Relaxed structures: P63/mmc MnSb(10-10) on Pna21 BiInO3(100)

2 cells of MnSb(10-10) on 1 of BiInO3(100), with [0001] along [010]; the film is strained by +0.9% and −2.5% in the plane and +0.9% along its normal. The learned potential PET-MAD placed the film on the substrate, for up to three pairs of terminations. DFT then relaxed up to 6 Å on each side of the interface, with the rest of the substrate held and the rest of the film rigid, and the same atoms of each slab alone.

The interface (14 Bi, 14 In, 16 Mn, 42 O and 16 Sb atoms), relaxed in r2SCAN+rVV10:
102
Lattice="5.6183 0 0 0 8.3225 0 0 0 48" pbc="T T F"
O 3.938 1.858 6.833
O 3.833 5.842 6.763
Bi 3.04 0.002 7.294
O 0.732 3.949 7.461
In 5.562 5.933 7.885
In 0.024 2.031 7.956
Bi 2.853 4.308 7.952
O 4.978 8.033 8.148
O 1.873 6.187 8.727
O 1.795 1.15 8.849
O 4.517 5.354 9.648
O 4.769 1.953 9.909
O 2.126 3.852 10.448
Bi 5.581 8.252 10.459
In 2.781 1.85 10.724
In 2.779 5.98 10.764
O 3.441 8.021 11.043
Bi 5.614 4.11 11.174
O 0.9 6.107 11.767
O 1.094 1.204 12.002
O 3.903 5.366 12.53
O 3.706 1.941 12.778
Bi 2.816 8.309 13.408
O 0.643 3.872 13.481
In 0.002 1.855 13.76
In 5.616 6.017 13.758
O 4.975 8.034 14.037
Bi 2.802 4.148 14.109
O 1.912 6.102 14.74
O 1.715 1.204 14.988
O 4.524 5.366 15.516
O 4.721 1.941 15.764
Bi 5.611 8.309 16.394
O 2.166 3.872 16.467
In 2.807 1.855 16.746
In 2.811 6.017 16.744
O 3.452 8.034 17.023
Bi 0.007 4.148 17.095
O 0.897 6.102 17.725
O 1.094 1.204 17.974
O 3.903 5.366 18.502
O 3.706 1.941 18.75
Bi 2.816 8.309 19.38
O 0.643 3.872 19.453
In 0.002 1.855 19.731
In 5.616 6.017 19.73
O 4.975 8.034 20.008
Bi 2.802 4.148 20.081
O 1.912 6.102 20.711
O 1.715 1.204 20.959
O 4.524 5.366 21.487
O 4.671 1.905 21.688
Bi 5.592 0.023 22.444
O 2.433 3.876 22.577
In 2.83 1.786 22.723
In 2.871 6.045 22.702
Bi 0.185 3.981 22.845
O 3.391 8.057 22.96
O 0.943 5.949 23.594
O 0.957 1.65 23.687
O 3.633 5.923 24.829
O 3.621 1.867 24.865
O 5.264 3.901 25.096
O 5.206 8.068 25.126
In 0.109 6.04 25.506
Bi 3.111 8.063 25.534
In 0.083 1.784 25.575
Bi 3.088 3.91 25.688
O 3.88 3.909 27.639
O 3.82 8.086 27.601
Sb 1.072 1.845 28.116
Sb 1.07 5.983 28.072
Mn 5.194 8.069 29.005
Mn 2.524 3.921 29.116
Mn 5.219 3.922 29.079
Mn 2.512 8.07 29.07
Sb 3.889 1.825 30.424
Sb 3.885 6.005 30.426
Sb 1.063 3.916 31.531
Sb 1.058 8.074 31.501
Mn 2.462 1.829 32.788
Mn 5.285 1.829 32.787
Mn 2.462 5.999 32.79
Mn 5.285 5.999 32.788
Sb 3.87 3.914 33.966
Sb 3.87 8.075 33.966
Sb 1.061 1.833 35.167
Sb 1.061 5.995 35.167
Mn 2.466 3.914 36.369
Mn 5.275 3.914 36.369
Mn 2.466 8.075 36.369
Mn 5.275 8.075 36.369
Sb 3.87 1.833 37.57
Sb 3.87 5.995 37.57
Sb 1.061 3.914 38.771
Sb 1.061 8.075 38.771
Mn 2.466 1.833 39.973
Mn 5.275 1.833 39.973
Mn 2.466 5.995 39.973
Mn 5.275 5.995 39.973
Sb 3.87 3.914 41.174
Sb 3.87 8.075 41.174

The slab of Pna21 BiInO3(100) alone (14 Bi, 14 In and 42 O atoms), relaxed in r2SCAN+rVV10:
70
Lattice="5.6183 0 0 0 8.3225 0 0 0 33.6" pbc="T T F"
O 3.833 5.842 6.819
O 3.938 1.858 6.89
Bi 3.04 0.002 7.351
O 0.732 3.949 7.517
In 5.562 5.933 7.941
In 0.024 2.031 8.012
Bi 2.853 4.308 8.008
O 4.978 8.033 8.204
O 1.873 6.187 8.783
O 1.795 1.15 8.905
O 4.517 5.354 9.704
O 4.769 1.953 9.966
O 2.126 3.852 10.505
Bi 5.581 8.252 10.515
In 2.781 1.85 10.78
In 2.779 5.98 10.821
O 3.441 8.021 11.099
Bi 5.614 4.11 11.23
O 0.9 6.107 11.824
O 1.094 1.204 12.058
O 3.903 5.366 12.586
O 3.706 1.941 12.835
O 0.643 3.872 13.537
Bi 2.816 8.309 13.465
In 0.002 1.855 13.816
In 5.616 6.017 13.815
O 4.975 8.034 14.093
Bi 2.802 4.148 14.166
O 1.912 6.102 14.796
O 1.715 1.204 15.044
O 4.524 5.366 15.572
O 4.721 1.941 15.82
O 2.166 3.872 16.523
Bi 5.611 8.309 16.451
In 2.807 1.855 16.802
In 2.811 6.017 16.8
O 3.452 8.034 17.079
Bi 0.007 4.148 17.152
O 0.897 6.102 17.782
O 1.094 1.204 18.03
O 3.903 5.366 18.558
O 3.706 1.941 18.806
Bi 2.816 8.309 19.436
O 0.643 3.872 19.509
In 0.002 1.855 19.788
In 5.616 6.017 19.786
Bi 2.802 4.148 20.137
O 4.975 8.034 20.065
O 1.912 6.102 20.767
O 1.715 1.204 21.016
O 4.524 5.366 21.544
O 4.716 1.94 21.775
Bi 5.614 8.279 22.375
O 2.169 3.866 22.511
In 2.836 1.822 22.778
In 2.833 6.017 22.819
Bi 0.035 4.098 23.079
O 3.489 8.017 23.099
O 0.849 6.107 23.649
O 1.106 1.192 23.897
O 3.824 5.318 24.69
O 3.76 2.014 24.797
O 0.647 3.87 25.397
Bi 2.779 0.152 25.591
In 5.593 6.185 25.594
In 0.066 1.77 25.654
O 4.897 8.115 26.083
Bi 2.579 4.171 26.246
O 1.668 6.01 26.728
O 1.8 1.68 26.777

The strained slab of P63/mmc MnSb(10-10) alone (16 Mn and 16 Sb atoms), relaxed in r2SCAN+rVV10:
32
Lattice="5.6183 0 0 0 8.3225 0 0 0 26.88" pbc="T T F"
Sb 1.241 1.818 6.914
Sb 1.241 5.979 6.914
Mn 2.597 3.898 8.111
Mn 5.503 3.898 8.11
Mn 2.597 8.06 8.111
Mn 5.503 8.06 8.11
Sb 4.05 1.818 9.194
Sb 4.05 5.979 9.194
Sb 1.241 3.898 10.531
Sb 1.241 8.06 10.531
Mn 2.655 1.818 11.644
Mn 5.445 1.818 11.645
Mn 2.655 5.979 11.644
Mn 5.445 5.979 11.645
Sb 4.05 3.898 12.839
Sb 4.05 8.06 12.839
Sb 1.241 1.818 14.041
Sb 1.241 5.979 14.041
Mn 2.645 3.898 15.242
Mn 5.454 3.898 15.242
Mn 2.645 8.06 15.242
Mn 5.454 8.06 15.242
Sb 4.05 1.818 16.443
Sb 4.05 5.979 16.443
Sb 1.241 3.898 17.645
Sb 1.241 8.06 17.645
Mn 2.645 1.818 18.846
Mn 5.454 1.818 18.846
Mn 2.645 5.979 18.846
Mn 5.454 5.979 18.846
Sb 4.05 3.898 20.047
Sb 4.05 8.06 20.047
